Relaxed crystal structures

Co5Ru13H2 (P3m1), relaxed in PBEsol:
{"group": "P3m1", "cell": {"a": 2.665, "c": 37.53}, "sites": [["Co", "1a", 0, 0, 0], ["Co", "1c", "2/3", "1/3", 0.0505], ["H", "1b", "1/3", "2/3", 0.0781], ["Co", "1a", 0, 0, 0.1049], ["Ru", "1b", "1/3", "2/3", 0.1595], ["Ru", "1a", 0, 0, 0.2155], ["Ru", "1b", "1/3", "2/3", 0.2724], ["Ru", "1a", 0, 0, 0.3296], ["Ru", "1b", "1/3", "2/3", 0.3864], ["Ru", "1a", 0, 0, 0.4432], ["Ru", "1b", "1/3", "2/3", 0.5002], ["Ru", "1a", 0, 0, 0.5571], ["Ru", "1b", "1/3", "2/3", 0.614], ["Ru", "1a", 0, 0, 0.6708], ["Ru", "1b", "1/3", "2/3", 0.7279], ["Ru", "1a", 0, 0, 0.7848], ["Ru", "1b", "1/3", "2/3", 0.8409], ["Co", "1a", 0, 0, 0.8952], ["H", "1c", "2/3", "1/3", 0.9221], ["Co", "1b", "1/3", "2/3", 0.9491]]}
